Relaxed structures: R-3m Ti8C5(0001) on Fm-3m Li2S(111)

3 cells of Ti8C5(0001) on 7 of Li2S(111), with [1-100] along [2-31]; the film is strained by −0.1% and −0.1% in the plane and +0.1% along its normal. The learned potential PET-MAD placed the film on the substrate, for up to three pairs of terminations. DFT then relaxed up to 6 Å on each side of the interface, with the rest of the substrate held and the rest of the film rigid, and the same atoms of each slab alone.

The interface (45 C, 84 Li, 42 S and 72 Ti atoms), relaxed in r2SCAN+rVV10:
243
Lattice="-2.001 10.3977 0 -8.0042 -6.9318 0 0 0 46.08" pbc="T T F"
Li -6 -3.464 6.521
Li -8.001 0.002 6.521
Li -3.998 0.002 6.521
Li -10.002 3.468 6.521
Li -6 3.468 6.521
Li -1.997 3.468 6.521
Li -3.998 6.934 6.521
S -8.001 -2.309 7.181
S -3.998 -2.309 7.181
S -6 1.157 7.181
S -1.998 1.157 7.181
S -8.001 4.623 7.181
S -3.998 4.623 7.181
S -1.997 8.089 7.181
Li -8 -4.619 8.027
Li -5.999 -1.153 8.027
Li -1.997 -1.153 8.027
Li -8 2.313 8.027
Li -3.998 2.313 8.027
Li -5.999 5.779 8.027
Li -1.997 5.779 8.027
Li -8.003 -2.311 9.638
Li -4.001 -2.311 9.638
Li -6.002 1.155 9.638
Li -2 1.155 9.638
Li -8.003 4.621 9.638
Li -4.001 4.621 9.638
Li -2 8.086 9.638
S -8.003 -4.621 10.466
S -6.002 -1.155 10.466
S -2 -1.155 10.466
S -8.003 2.311 10.466
S -4.001 2.311 10.466
S -6.002 5.777 10.466
S -2 5.777 10.466
Li -6.003 -3.466 11.266
Li -8.004 0 11.266
Li -4.002 0 11.266
Li 0 0 11.266
Li -6.003 3.466 11.266
Li -2.001 3.466 11.266
Li -4.002 6.932 11.266
Li -8.004 -4.621 12.9
Li -6.003 -1.155 12.9
Li -2.001 -1.155 12.9
Li -8.004 2.311 12.9
Li -4.002 2.311 12.9
Li -6.003 5.777 12.9
Li -2.001 5.777 12.9
S -6.003 -3.466 13.717
S -8.004 0 13.717
S -4.002 0 13.717
S 0 0 13.717
S -6.003 3.466 13.717
S -2.001 3.466 13.717
S -4.002 6.932 13.717
Li -8.004 -2.311 14.533
Li -4.002 -2.311 14.533
Li -6.003 1.155 14.533
Li -2.001 1.155 14.533
Li -8.004 4.621 14.533
Li -4.002 4.621 14.533
Li -2.001 8.087 14.533
Li -6.003 -3.466 16.167
Li -8.004 0 16.167
Li -4.002 0 16.167
Li 0 0 16.167
Li -6.003 3.466 16.167
Li -2.001 3.466 16.167
Li -4.002 6.932 16.167
S -8.004 -2.311 16.984
S -4.002 -2.311 16.984
S -6.003 1.155 16.984
S -2.001 1.155 16.984
S -8.004 4.621 16.984
S -4.002 4.621 16.984
S -2.001 8.087 16.984
Li -8.004 -4.621 17.801
Li -6.003 -1.155 17.801
Li -2.001 -1.155 17.801
Li -8.004 2.311 17.801
Li -4.002 2.311 17.801
Li -6.003 5.777 17.801
Li -2.001 5.777 17.801
Li -8.004 -2.311 19.435
Li -4.002 -2.311 19.435
Li -6.003 1.155 19.435
Li -2.001 1.155 19.435
Li -8.004 4.621 19.435
Li -4.002 4.621 19.435
Li -2.001 8.087 19.435
S -7.975 -4.595 20.189
S -2.002 -1.188 20.206
S -4.031 2.321 20.205
S -6.029 -1.166 20.291
S -7.976 2.291 20.279
S -1.996 5.805 20.293
S -5.999 5.776 20.376
Li -9.985 3.471 20.945
Li -4.012 -0.013 20.988
Li -2.011 3.477 20.977
Li -8.005 0 21.089
Li -5.965 -3.463 21.179
Li -6.015 3.489 21.173
Li -4.009 6.903 21.183
Li -8.136 -4.671 22.536
Li -1.964 -0.987 22.563
Li -3.895 2.217 22.567
Li -8.038 2.383 22.748
Li -5.933 -1.147 22.759
Li -2.022 5.703 22.773
Li -5.989 5.767 23.08
S -0.032 0.052 23.275
S -1.989 3.379 23.332
S -3.958 0.046 23.358
S -5.868 -3.281 23.887
S -6.186 3.461 23.887
S -3.892 6.734 23.91
Li -8.082 -2.395 23.99
Li -3.67 -2.098 23.97
S -8.011 -0.008 24.039
Li -5.935 1.111 23.981
Li -1.974 1.132 23.959
Li -3.955 4.247 23.981
Li -8.327 4.793 23.997
Li -2.018 8.235 23.986
Ti -3.323 -0.04 26.149
Ti -0.294 0.472 26.132
Ti -2.273 2.925 26.11
Ti -8.315 1.668 26.222
Ti -7.269 -3.549 26.271
Ti -4.338 -2.981 26.301
Ti -6.358 -0.615 26.253
Ti -5.268 2.382 26.269
Ti -7.242 4.57 26.341
Ti -4.345 5.2 26.34
Ti -1.253 5.748 26.262
Ti -3.397 8.09 26.276
C -4.66 -1.178 27.296
C -1.662 -0.596 27.345
C -6.623 1.13 27.308
C -3.619 1.713 27.272
C -0.629 2.249 27.28
C -8.643 3.42 27.315
C -2.625 4.616 27.322
C -1.663 7.477 27.316
C -5.661 -4.112 27.402
C -7.633 -1.777 27.372
C -4.645 6.92 27.406
C -5.617 4.015 27.456
Ti -7.01 -5.276 28.509
Ti -4.968 0.557 28.461
Ti -1.982 1.181 28.489
Ti -1.002 3.966 28.534
Ti -2.947 6.338 28.517
Ti -1.928 9.195 28.538
Ti -5.936 -2.352 28.568
Ti -3.038 -1.76 28.567
Ti -7.981 0.024 28.551
Ti -7.018 2.793 28.563
Ti -3.878 3.414 28.555
Ti -5.988 5.798 28.615
C -4.314 -2.904 29.848
C -8.32 1.696 29.835
C -2.293 2.845 29.824
Ti -5.605 -4.039 31.128
Ti -7.641 -1.765 31.143
Ti -4.625 -1.235 31.129
Ti -1.638 -0.61 31.143
Ti -6.694 1.133 31.128
Ti -3.604 1.737 31.128
Ti -0.691 2.289 31.128
Ti -8.627 3.386 31.129
Ti -5.64 4.012 31.143
Ti -2.623 4.541 31.129
Ti -4.693 6.91 31.128
Ti -1.603 7.514 31.128
C -6.975 -5.23 32.304
C -5.974 -2.344 32.304
C -2.973 -1.765 32.301
C -7.975 -0.032 32.304
C -4.974 0.546 32.304
C -1.972 1.123 32.304
C -6.975 2.856 32.301
C -3.973 3.433 32.304
C -0.972 4.012 32.301
C -5.974 5.744 32.304
C -2.973 6.322 32.304
C -1.972 9.209 32.304
Ti -7.327 -3.447 33.478
Ti -4.306 -2.92 33.462
Ti -6.342 -0.65 33.479
Ti -3.254 -0.043 33.478
Ti -0.339 0.505 33.479
Ti -8.309 1.701 33.462
Ti -5.325 2.329 33.478
Ti -2.305 2.856 33.462
Ti -7.256 4.578 33.478
Ti -4.341 5.126 33.479
Ti -1.252 5.733 33.478
Ti -3.325 8.106 33.478
C -7.641 -1.766 34.775
C -1.638 -0.611 34.775
C -5.64 4.01 34.775
Ti -6.976 -5.229 36.046
Ti -4.975 0.548 36.046
Ti -2.974 6.324 36.046
Ti -6.02 -2.328 36.068
Ti -2.939 -1.735 36.067
Ti -7.968 -0.073 36.067
Ti -1.965 1.082 36.067
Ti -6.941 2.886 36.067
Ti -4.019 3.449 36.068
Ti -0.938 4.041 36.067
Ti -5.967 5.704 36.067
Ti -2.018 9.225 36.068
C -7.31 -3.491 37.239
C -6.312 -0.613 37.235
C -3.3 -0.033 37.234
C -0.309 0.543 37.235
C -5.309 2.286 37.239
C -7.302 4.588 37.234
C -4.311 5.164 37.235
C -1.299 5.744 37.234
C -3.307 8.062 37.239
C -4.307 -2.92 37.292
C -8.309 1.701 37.292
C -2.306 2.856 37.292
Ti -5.71 -4.137 38.418
Ti -7.644 -1.76 38.363
Ti -4.657 -1.095 38.414
Ti -1.641 -0.605 38.363
Ti -6.553 1.093 38.418
Ti -3.709 1.639 38.418
Ti -0.549 2.248 38.418
Ti -8.659 3.527 38.414
Ti -5.643 4.016 38.363
Ti -2.656 4.682 38.414
Ti -4.551 6.869 38.418
Ti -1.708 7.416 38.418
C -6.972 -5.235 39.553
C -4.971 0.542 39.553
C -2.97 6.318 39.553

The strained slab of R-3m Ti8C5(0001) alone (45 C and 72 Ti atoms), relaxed in r2SCAN+rVV10:
117
Lattice="-2.001 10.3977 0 -8.0042 -6.9318 0 0 0 26.88" pbc="T T F"
Ti -7.304 -3.457 6.823
Ti -4.297 -2.915 6.778
Ti -6.325 -0.63 6.823
Ti -3.258 -0.041 6.825
Ti -0.322 0.525 6.823
Ti -8.298 1.706 6.778
Ti -5.303 2.32 6.823
Ti -2.296 2.861 6.778
Ti -7.26 4.58 6.825
Ti -4.324 5.147 6.822
Ti -1.257 5.736 6.825
Ti -3.302 8.096 6.823
C -5.635 -4.077 7.883
C -4.629 -1.175 7.884
C -6.622 1.124 7.883
C -3.634 1.699 7.884
C -0.619 2.28 7.883
C -8.631 3.446 7.884
C -2.628 4.601 7.884
C -4.621 6.901 7.883
C -1.633 7.476 7.883
C -7.63 -1.762 7.964
C -1.627 -0.606 7.964
C -5.629 4.015 7.964
Ti -6.964 -5.226 9.066
Ti -5.908 -2.357 9.121
Ti -3.004 -1.799 9.121
Ti -7.975 0.028 9.121
Ti -4.963 0.55 9.066
Ti -1.972 1.183 9.121
Ti -7.006 2.822 9.121
Ti -3.907 3.42 9.121
Ti -1.003 3.977 9.121
Ti -5.974 5.804 9.121
Ti -2.962 6.327 9.066
Ti -1.906 9.196 9.121
C -4.296 -2.916 10.406
C -8.298 1.705 10.406
C -2.295 2.861 10.406
Ti -5.592 -4.035 11.694
Ti -7.628 -1.761 11.71
Ti -4.612 -1.231 11.695
Ti -1.625 -0.606 11.71
Ti -6.681 1.137 11.694
Ti -3.591 1.741 11.694
Ti -0.678 2.292 11.694
Ti -8.614 3.39 11.695
Ti -5.627 4.015 11.71
Ti -2.611 4.545 11.695
Ti -4.68 6.914 11.694
Ti -1.59 7.518 11.694
C -6.962 -5.227 12.87
C -5.961 -2.34 12.87
C -2.96 -1.761 12.868
C -7.962 -0.029 12.87
C -4.961 0.55 12.87
C -1.959 1.127 12.87
C -6.962 2.86 12.868
C -3.96 3.436 12.87
C -0.959 4.015 12.868
C -5.961 5.748 12.87
C -2.96 6.326 12.87
C -1.959 9.213 12.87
Ti -7.314 -3.443 14.044
Ti -4.294 -2.916 14.028
Ti -6.329 -0.647 14.046
Ti -3.241 -0.04 14.045
Ti -0.326 0.509 14.046
Ti -8.296 1.705 14.028
Ti -5.313 2.333 14.044
Ti -2.293 2.86 14.028
Ti -7.243 4.582 14.045
Ti -4.328 5.13 14.046
Ti -1.24 5.737 14.045
Ti -3.312 8.11 14.044
C -7.628 -1.763 15.341
C -1.625 -0.607 15.341
C -5.627 4.014 15.341
Ti -6.964 -5.225 16.613
Ti -6.008 -2.324 16.634
Ti -2.926 -1.732 16.633
Ti -7.955 -0.069 16.634
Ti -4.963 0.552 16.613
Ti -1.952 1.086 16.634
Ti -6.928 2.89 16.633
Ti -4.007 3.452 16.634
Ti -0.925 4.045 16.633
Ti -5.954 5.707 16.634
Ti -2.962 6.328 16.613
Ti -2.006 9.229 16.634
C -7.297 -3.487 17.806
C -6.3 -0.609 17.802
C -3.288 -0.029 17.801
C -0.296 0.546 17.802
C -5.296 2.289 17.806
C -7.29 4.592 17.801
C -4.299 5.168 17.802
C -1.287 5.747 17.801
C -3.295 8.066 17.806
C -4.294 -2.916 17.858
C -8.296 1.705 17.858
C -2.293 2.86 17.858
Ti -7.631 -1.757 18.93
Ti -1.628 -0.602 18.93
Ti -5.63 4.02 18.93
Ti -5.698 -4.134 18.985
Ti -4.644 -1.091 18.981
Ti -6.54 1.097 18.985
Ti -3.697 1.643 18.985
Ti -0.537 2.252 18.985
Ti -8.646 3.53 18.981
Ti -2.643 4.686 18.981
Ti -4.539 6.873 18.985
Ti -1.696 7.419 18.985
C -6.959 -5.231 20.12
C -4.958 0.546 20.12
C -2.957 6.322 20.12
